Relaxed structures: amorphous Ge21Sb6Se73

A learned potential made each cell by melting and quenching, and DFT then relaxed it at 0 K.

A cell of the glass, with its volume free (Ge21Sb6Se73), relaxed in r2SCAN+rVV10:
100
Lattice="14.5368 0 0 0 14.5368 0 0 0 14.5368" pbc="T T T"
Sb 1.409 4.559 0.128
Ge 10.244 7.528 0.316
Se 9.91 13.114 0.433
Se 13.538 13.757 0.416
Se 3.516 8.684 0.515
Se 10.563 9.69 1.369
Se 6.469 11.02 1.509
Se 3.11 13.944 1.568
Se 14.054 3.705 1.688
Se 3.204 4.946 2.008
Se 11.164 6.231 2.138
Se 7.006 0.032 2.285
Se 6.49 3.941 2.299
Ge 4.826 9.577 2.33
Se 1.644 6.707 2.591
Se 3.251 1.297 2.926
Ge 5.597 1.823 3.041
Ge 11.67 8.357 2.971
Se 10.61 1.051 3.11
Se 14.024 8.813 3.197
Ge 0.309 4.944 3.534
Se 5.789 7.75 3.502
Se 12.176 12.224 3.54
Se 0.1 0.684 3.584
Se 8.444 3.731 3.579
Se 3.436 10.685 3.936
Ge 12.448 14.499 4.123
Sb 9.794 12.013 4.506
Se 2.005 3.791 4.803
Se 6.948 9.289 4.845
Se 9.353 0.104 4.877
Se 12.963 5.413 4.901
Se 11.088 8.776 5.261
Se 5.535 2.071 5.413
Ge 13.491 8.736 5.521
Ge 7.35 3.579 5.689
Ge 4.99 10.366 5.722
Ge 0.136 0.958 5.932
Se 5.217 12.773 5.91
Se 6.875 5.862 6.217
Se 0.15 10.595 6.289
Se 12.406 0.509 6.441
Se 14.038 6.661 6.576
Se 1.758 13.895 6.627
Se 0.743 3.151 6.686
Se 10.578 11.717 6.969
Se 3.999 8.922 7.286
Se 8.514 2.842 7.617
Se 3.497 5.431 7.647
Se 7.794 9.998 7.917
Se 9.344 13.489 7.878
Se 6.105 13.768 7.893
Ge 5.8 5.42 8.257
Sb 3.214 1.829 8.626
Ge 0.007 10.671 8.68
Ge 0.909 13.544 8.827
Se 6.502 3.153 8.911
Ge 5.767 9.129 8.881
Se 11.45 5.294 9.029
Se 13.249 12.656 9.08
Se 2.079 11.547 9.439
Se 13.76 8.601 9.5
Sb 7.631 12.046 9.489
Se 4.419 14.171 9.533
Se 0.393 4.671 9.746
Se 9.394 6.12 9.828
Se 1.047 1.068 9.93
Ge 2.699 5.251 9.876
Se 11.348 3.169 9.984
Se 6.199 7.031 9.982
Se 5.252 10.704 10.497
Se 3.981 3.398 10.699
Se 2.897 7.358 11.022
Se 10.358 0.142 11.248
Ge 0.572 7.834 11.336
Se 10.493 12.335 11.332
Se 7.76 2.765 11.698
Se 14.036 5.726 11.669
Ge 10.088 5.909 12.112
Se 11.363 3.791 12.265
Se 6.632 4.618 12.388
Se 3.338 13.541 12.444
Sb 14.372 12.916 12.594
Se 13.097 10.612 12.699
Se 6.849 13.413 12.747
Se 11.706 7.445 12.913
Se 8.45 9.859 12.97
Ge 8.86 12.146 13.088
Se 1.487 2.203 13.443
Se 0.242 9.119 13.361
Se 2.04 11.831 13.427
Ge 10.442 0.48 13.643
Sb 5.893 10.225 13.579
Se 8.369 6.241 13.759
Se 5.074 2.058 13.983
Se 8.652 2.133 13.995
Ge 3.159 0.681 14.117
Se 5.485 7.702 14.129
Se 12.58 1.257 14.337
Ge 6.825 0.547 14.513

A cell of the glass, with its volume free (Ge21Sb6Se73), relaxed in r2SCAN+rVV10:
100
Lattice="14.6881 0 0 0 14.6881 0 0 0 14.6881" pbc="T T T"
Se 11.827 12.377 0.102
Ge 14.202 12.721 0.129
Se 5.833 4.727 0.317
Se 2.598 6.329 0.285
Se 7.88 3.558 0.381
Ge 11.862 6.857 0.414
Ge 6.774 1.443 0.525
Se 14.179 0.379 0.635
Se 8.023 14.125 0.835
Ge 11.865 14.633 0.848
Se 2.523 2.827 0.881
Se 8.348 10.544 1.399
Ge 5.975 10.828 1.375
Se 0.793 11.565 1.75
Se 13.336 5.522 1.763
Se 4.872 8.759 1.827
Ge 4.537 3.53 1.94
Se 10.34 7.535 2.159
Se 5.719 1.606 2.652
Se 10.931 0.146 3.026
Se 5.738 12.366 3.159
Ge 11.555 5.872 3.303
Sb 12.324 2.259 3.433
Se 10.28 3.893 3.648
Se 4.124 5.217 3.564
Se 14.153 12.309 3.578
Se 2.541 0.657 3.936
Se 1.143 2.528 4.047
Se 0.611 8.738 4.201
Se 6.562 10.729 4.691
Se 2.916 11.653 4.767
Se 12.961 8.76 4.89
Ge 2.636 4.119 5.037
Se 10.647 11.469 5.337
Se 4.138 7.929 5.442
Se 12.277 6.627 5.469
Sb 0.551 11.05 5.656
Se 9.292 1.81 5.779
Ge 4.516 10.243 5.839
Se 12.503 1.472 5.919
Se 7.027 1.889 6.131
Se 1.116 5.572 6.171
Ge 1.905 7.805 6.168
Ge 2.963 0.772 6.28
Se 11.691 13.179 6.532
Se 3.859 2.933 6.685
Se 13.471 3.471 6.753
Se 7.968 8.963 6.9
Se 4.667 14.086 7.119
Ge 9.266 10.836 7.186
Se 8.579 5.378 7.265
Se 0.932 0.213 7.373
Se 7.862 12.776 7.372
Sb 9.685 14.513 7.738
Se 1.232 9.099 7.915
Se 4.907 10.566 8.15
Ge 0.233 2.309 8.279
Sb 3.082 12.389 8.324
Sb 10.034 7.313 8.351
Se 7.06 1.931 8.511
Se 12.878 10.378 8.699
Se 10.812 2.645 8.943
Ge 8.675 3.725 8.883
Se 10.597 10.543 9.216
Se 1.902 3.548 9.417
Se 13.697 12.514 9.361
Se 11.998 5.967 9.762
Se 13.757 1.457 10.184
Se 10.236 13.868 10.279
Se 6.088 13.366 10.488
Se 8.816 7.533 10.675
Se 7.128 11.259 10.688
Se 3.813 13.003 10.78
Ge 10.316 1.454 10.944
Se 1.53 7.166 10.999
Se 8.206 4.323 11.142
Ge 0.755 2.707 11.328
Sb 2.992 9.277 11.396
Se 12.952 12.746 11.541
Se 8.095 1.989 11.61
Ge 10.967 7.003 11.582
Se 3.832 4.285 11.973
Se 11.9 9.086 12.32
Se 1.905 0.983 12.436
Se 5.074 8.145 12.485
Se 11.956 2.057 12.573
Ge 2.035 5.66 12.741
Se 0.325 12.147 12.66
Se 0.005 4.385 12.85
Ge 7.425 11.567 13.012
Se 8.675 13.616 13.324
Se 5.316 0.944 13.396
Ge 3.484 2.429 13.445
Se 10.608 5.644 13.506
Se 2.109 9.882 13.795
Se 8.518 9.661 13.926
Se 13.342 8.342 14.003
Se 5.3 11.82 14.037
Se 10.707 1.772 14.53
Ge 3.777 8.345 14.46

A cell of the glass, with its volume free (Ge21Sb6Se73), relaxed in r2SCAN+rVV10:
100
Lattice="14.5834 0 0 0 14.5834 0 0 0 14.5834" pbc="T T T"
Ge 6.339 4.801 0.091
Se 1.838 11.865 0.189
Se 2.705 7.797 0.386
Se 10.537 8.412 0.434
Sb 3.863 2.358 0.533
Ge 13.721 0.344 0.717
Se 7.792 10.707 0.831
Se 11.905 1.9 0.937
Se 1.388 3.043 0.906
Se 8.863 14.306 1.506
Se 12.725 13.055 1.786
Se 0.926 1.055 2.12
Se 5.105 5.311 2.088
Se 9.647 5.345 2.139
Se 4.109 9.892 2.18
Ge 11.072 0.112 2.271
Ge 2.001 10.966 2.324
Ge 10.219 7.601 2.646
Se 0.278 9.365 2.64
Sb 8.787 12.094 2.815
Se 5.181 13.849 2.803
Se 14.141 5.248 3.081
Se 6.457 5.821 3.948
Se 3.333 2.405 4.039
Se 1.61 5.911 4.036
Se 8.519 8.639 3.958
Se 12.035 7.998 4.091
Se 6.494 12.357 4.079
Se 1.897 12.453 4.143
Ge 1.519 8.283 4.338
Se 3.876 8.8 4.256
Se 13.229 3.581 4.419
Se 10.731 0.507 4.616
Ge 5.027 0.763 4.624
Se 12.543 11.515 4.896
Se 6.965 2.025 5.025
Se 9.734 5.298 5.486
Ge 0.264 11.376 5.53
Sb 5.517 4.11 5.699
Sb 10.156 7.888 5.887
Ge 12.148 13.659 5.871
Se 2.146 2.486 6.116
Ge 11.905 4.599 6.146
Se 14.263 0.067 6.367
Se 0.678 9.197 6.378
Se 6.781 9.909 6.538
Se 4.225 14.209 6.575
Se 3.98 7.232 6.824
Se 9.744 11.501 6.809
Se 13.158 6.418 7.049
Se 3.845 1.738 7.544
Se 12.082 2.689 7.541
Se 7.178 5.026 7.485
Se 0.5 12.739 7.476
Ge 5.068 9.074 7.878
Se 10.978 13.219 7.9
Sb 7.486 11.962 8.041
Se 3.615 10.909 8.37
Se 8.665 1.896 8.908
Ge 12.198 6.428 9.214
Ge 3.723 6.798 9.187
Ge 10.633 3.145 9.377
Se 6.121 4.167 9.441
Se 10.045 5.465 9.447
Sb 0.56 1.9 9.494
Se 3.778 4.475 9.555
Se 12.115 8.743 9.636
Se 8.878 10.658 9.798
Se 5.705 7.928 9.862
Se 12.878 0.594 9.98
Se 1.705 7.708 9.964
Se 1.984 14.43 10.216
Ge 2.532 9.933 10.254
Se 5.574 0.806 10.569
Se 13.729 5.562 10.815
Se 5.434 13.041 10.815
Se 0.609 11.176 10.904
Ge 7.859 1.22 11.044
Se 11.725 2.154 11.271
Se 11.223 8.47 11.788
Se 7.7 10.31 11.804
Se 0.995 2.919 11.868
Se 8.156 3.294 12.173
Se 3.946 10.004 12.154
Se 8.949 14.049 12.175
Ge 1.571 0.689 12.41
Ge 7.131 12.526 12.409
Se 0.037 9.508 12.495
Ge 12.52 6.574 12.577
Se 14.167 14.172 13.118
Se 10.973 4.899 13.191
Se 4.397 4.266 13.4
Se 3.501 0.247 13.686
Se 7.394 6.692 13.686
Ge 2.125 9.741 13.661
Se 1.4 6.187 13.797
Se 7.88 2.933 14.497
Ge 9.58 6.25 14.539
Se 13.857 6.999 14.509
Se 6.134 12.137 14.556

A cell of the glass, with its volume free (Ge21Sb6Se73), relaxed in r2SCAN+rVV10:
100
Lattice="14.4554 0 0 0 14.4554 0 0 0 14.4554" pbc="T T T"
Se 0.384 2.604 0.126
Ge 12.86 6.264 0.344
Se 9.788 7.88 0.493
Se 1.331 8.972 0.695
Se 8.665 0.123 0.893
Se 0.492 5.487 1.147
Se 8.533 2.996 1.296
Sb 4.863 7.705 1.419
Ge 0.536 11.094 1.465
Se 6.252 1.887 1.637
Se 11.739 7.724 1.848
Se 2.16 12.739 1.91
Se 4.149 10.092 2.123
Se 4.921 3.677 2.151
Se 8.07 5.271 2.162
Se 13.027 14.281 2.181
Ge 13.887 2.006 2.26
Ge 1.312 7.335 2.427
Se 7.371 12.041 2.694
Se 7.02 8.024 2.824
Se 12.19 3.551 2.906
Ge 10.067 2.412 3.173
Se 13.327 11.031 3.154
Se 3.364 6.567 3.281
Ge 6.108 10.156 3.409
Se 9.941 0.11 3.602
Se 1.286 2.218 3.779
Se 9.865 10.109 3.985
Se 14.315 7.444 4.282
Ge 7.503 4.702 4.433
Sb 1.358 13.074 4.374
Se 5.319 3.75 4.526
Se 3.832 13.841 4.82
Ge 14.386 9.748 4.852
Sb 8.262 11.856 5.123
Se 9.331 3.394 5.194
Se 11.024 6.658 5.166
Se 1.989 10.711 5.398
Se 11.218 0.592 5.679
Ge 10.893 8.96 5.761
Se 6.177 10.428 5.772
Ge 0.665 2.478 6.08
Se 7.244 6.214 6.221
Se 11.923 12.865 6.164
Se 6.639 1.377 6.3
Se 12.974 3.288 6.726
Se 12.899 9.935 6.684
Ge 3.342 0.107 7.001
Ge 9.486 6.523 6.977
Se 1.995 4.187 7.085
Se 1.008 0.45 7.353
Se 4.622 2.145 7.376
Se 9.546 8.803 7.697
Se 13.742 6.921 7.93
Se 7.959 0.435 8.042
Se 10.46 12.331 7.951
Ge 14.337 4.642 8.134
Se 2.928 8.021 8.154
Se 9.532 2.95 8.456
Se 4.237 12.99 8.531
Se 10.372 5.278 8.783
Se 0.866 11.204 9.079
Se 12.431 0.678 9.23
Se 6.929 3.967 9.333
Ge 0.999 7.556 9.429
Sb 6.102 1.518 9.763
Se 6.407 8.599 9.79
Se 11.752 13.003 9.821
Se 4.756 4.782 9.989
Sb 3.962 9.581 9.973
Se 10.815 2.101 10.21
Se 14.22 4.209 10.465
Se 8.226 11.877 10.511
Se 0.866 13.068 10.458
Ge 3.2 13.677 10.6
Se 0.385 9.484 10.706
Se 3.071 1.606 10.865
Se 1.516 5.722 10.932
Se 9.757 8.652 11.04
Se 8.051 13.813 11.819
Ge 5.989 8.022 12.046
Se 3.621 8.137 12.146
Se 10.475 5.075 12.235
Ge 5.333 4.461 12.265
Ge 8.708 10.375 12.305
Se 4.518 13.023 12.366
Se 6.549 2.348 12.475
Ge 10.697 7.38 12.781
Se 11.771 0.326 12.911
Se 13.051 7.602 12.856
Se 6.957 6.061 12.95
Sb 4.194 1.294 13.249
Se 6.813 9.697 13.543
Ge 9.756 13.639 13.507
Se 0.903 0.522 13.616
Se 3.538 4.055 13.682
Se 10.154 11.33 13.911
Se 13.74 11.551 13.954
Se 11.392 4.389 14.31
Ge 13.408 13.852 14.33

A cell of the glass, with its volume free (Ge21Sb6Se73), relaxed in r2SCAN+rVV10:
100
Lattice="14.5094 0 0 0 14.5094 0 0 0 14.5094" pbc="T T T"
Se 5.333 0.066 0.047
Se 8.121 2.272 0.011
Se 3.654 12.679 0.13
Se 1.09 11.524 0.301
Se 12.259 2.023 0.571
Se 8.939 5.632 0.647
Ge 2.162 14.457 0.649
Ge 2.79 5.037 1.013
Ge 8.884 0.258 1.13
Se 5.108 4.496 1.088
Se 6.33 8.541 1.067
Se 3.878 1.421 1.375
Se 7.125 13.313 1.841
Se 9.817 7.348 1.929
Ge 13.837 4.574 2.043
Ge 5.31 6.671 2.064
Se 13.209 13.383 2.051
Se 2.964 7.119 2.17
Se 1.461 3.51 2.268
Se 1.095 10.287 2.499
Se 0.799 14.261 2.618
Se 13.776 6.836 2.762
Se 9.87 1.268 3.043
Sb 7.762 8.528 3.243
Se 11.842 9.715 3.345
Ge 13.594 11.374 3.316
Se 8.706 12.202 3.455
Se 12.449 3.623 3.724
Se 6.662 6.297 3.95
Se 4.855 9.876 4.205
Ge 12.597 5.834 4.6
Ge 8.905 14.252 4.582
Se 1.176 9.043 5.102
Se 6.738 0.533 5.171
Se 14.489 1.337 5.225
Se 10.424 6.606 5.151
Se 10.627 10.31 5.271
Ge 3.543 8.754 5.591
Se 13.634 12.216 5.555
Se 2.789 12.603 5.924
Se 9.588 3.164 6.092
Ge 1.032 11.082 6.322
Se 3.688 6.53 6.362
Se 10.363 13.927 6.518
Ge 1.496 0.01 6.591
Se 13.679 6.057 6.691
Se 3.356 1.447 6.995
Ge 11.086 1.618 7.045
Se 5.989 3.746 7.027
Se 13.392 2.205 7.118
Se 11.958 9.626 7.069
Se 7.221 11.658 7.05
Sb 7.646 1.762 7.23
Se 7.379 7.687 7.195
Sb 11.418 7.046 7.506
Se 4.104 9.846 7.976
Sb 5.14 7.368 8.39
Sb 8.452 9.779 8.441
Se 0.42 10.539 8.589
Se 6.079 12.854 8.672
Se 0.344 14.181 8.676
Se 2.998 4.388 9.147
Ge 3.161 1.023 9.318
Ge 5.27 3.623 9.288
Se 10.62 1.968 9.414
Se 10.382 4.355 9.38
Ge 2.325 9.556 9.606
Se 2.279 13.393 9.776
Se 1.805 7.264 10.009
Se 9.7 12.117 10.235
Sb 7.891 14.038 10.179
Se 1.783 2.731 10.264
Se 5.254 1.511 10.385
Se 6.805 4.954 10.483
Se 13.531 6.103 10.638
Se 7.026 9.424 10.598
Se 10.653 8.634 10.727
Se 11.556 4.922 11.321
Se 12.666 0.582 11.383
Se 13.737 10.345 11.544
Ge 12.772 8.151 11.714
Se 3.121 10.512 11.659
Ge 8.184 11.137 11.804
Ge 2.495 6.794 12.313
Se 6.781 12.971 12.309
Se 9.181 2.179 12.426
Se 5.594 5 12.533
Se 4.824 7.219 12.634
Se 14.075 13.751 12.712
Ge 1.137 10.07 12.926
Se 8.365 6.596 13.043
Ge 9.973 8.307 12.99
Se 1.178 0.919 13.233
Ge 11.187 1.1 13.193
Se 1.95 4.682 13.273
Se 1.004 7.9 13.784
Se 9.095 10.359 13.84
Se 12.08 7.804 13.966
Se 10.431 13.616 14.241
Se 12.759 4.271 14.463

A cell of the glass, with its volume free (Ge21Sb6Se73), relaxed in r2SCAN+rVV10:
100
Lattice="14.5281 0 0 0 14.5281 0 0 0 14.5281" pbc="T T T"
Se 1.657 13.077 0.093
Se 2.345 2.932 0.293
Se 5.82 4.46 0.287
Se 3.274 9.526 0.339
Ge 3.488 5.026 0.427
Ge 9.799 7.959 0.654
Se 10.262 10.296 0.77
Se 12.139 1.243 0.871
Se 6.234 7.515 0.862
Se 14.237 9.71 0.889
Se 5.1 0.621 1.168
Se 11.837 6.887 1.152
Se 0.401 3.725 1.388
Se 10.187 1.799 2.06
Se 8.156 7.506 2.316
Se 5.697 10.955 2.279
Sb 8.687 13.911 2.285
Se 2.79 6.315 2.366
Ge 4.904 7.343 2.862
Se 7.914 11.273 2.904
Se 10.955 12.745 2.936
Se 1.755 0.105 3.006
Se 0.028 13.052 2.981
Se 4.019 2.696 3.304
Ge 11.855 7.13 3.521
Sb 1.243 10.841 3.716
Se 7.833 2.779 3.861
Se 4.806 9.525 3.932
Se 14.03 7.643 4.344
Se 5.983 5.952 4.419
Se 11.27 5.059 4.561
Se 10.239 8.527 4.588
Ge 5.741 1.907 4.712
Se 12.744 1.616 4.766
Se 13.588 9.934 4.797
Se 5.641 14.071 4.769
Ge 11.429 14.157 4.768
Sb 3.845 4.578 5.154
Se 1.878 0.598 5.31
Se 9.074 2.421 5.817
Se 2.509 7.956 5.843
Se 9.393 0.097 5.942
Se 2.307 11.903 5.88
Se 0.725 3.799 5.966
Ge 14.18 0.249 6.08
Ge 10.388 6.641 6.094
Se 12.862 12.779 6.131
Se 5.291 3.056 6.734
Se 8.324 5.846 6.947
Se 9.364 11.61 7.048
Ge 2.346 9.932 7.175
Sb 6.438 14.04 7.238
Se 7.038 11.469 7.385
Sb 1.341 6.304 7.684
Sb 5.183 7.625 7.696
Ge 14.351 3.02 7.938
Se 11.844 7.165 7.905
Se 12.01 3.481 8.216
Se 4.003 13.969 8.177
Se 0.177 0.719 8.34
Se 0.273 9.773 8.346
Se 3.688 5.623 8.593
Se 4.18 9.829 8.659
Se 10.234 8.358 9.105
Ge 8.567 6.65 9.18
Ge 10.008 12.549 9.159
Se 9.395 0.301 9.391
Se 12.373 12.283 9.384
Se 0.935 7.994 9.693
Se 6.597 7.687 9.943
Se 0.604 4.074 9.965
Ge 4.783 0.141 10.282
Se 6.317 1.972 10.422
Ge 12.762 3.914 10.42
Se 8.978 4.64 10.415
Se 6.322 12.929 10.96
Se 9.306 11.325 11.076
Ge 7.813 0.25 11.175
Se 12.326 5.965 11.538
Ge 11.675 11.447 11.461
Se 2.887 0.613 11.632
Se 12.119 2.002 11.643
Se 3.51 11.352 11.622
Se 1.221 10.716 11.735
Se 12.54 9.324 12.07
Ge 10.093 5.522 12.305
Se 9.021 7.547 12.96
Se 3.841 8.154 13.049
Ge 3.376 13.287 13.028
Se 2.545 6.213 13.091
Se 8.879 0.729 13.288
Se 12.406 12.669 13.37
Ge 12.035 2.999 13.801
Se 5.342 2.332 13.964
Se 13.807 4.618 14.044
Se 9.887 4.019 14.106
Ge 1.38 10.753 14.09
Se 5.516 13.47 14.127
Ge 12.36 10.434 14.176
Se 8.884 13.13 14.301
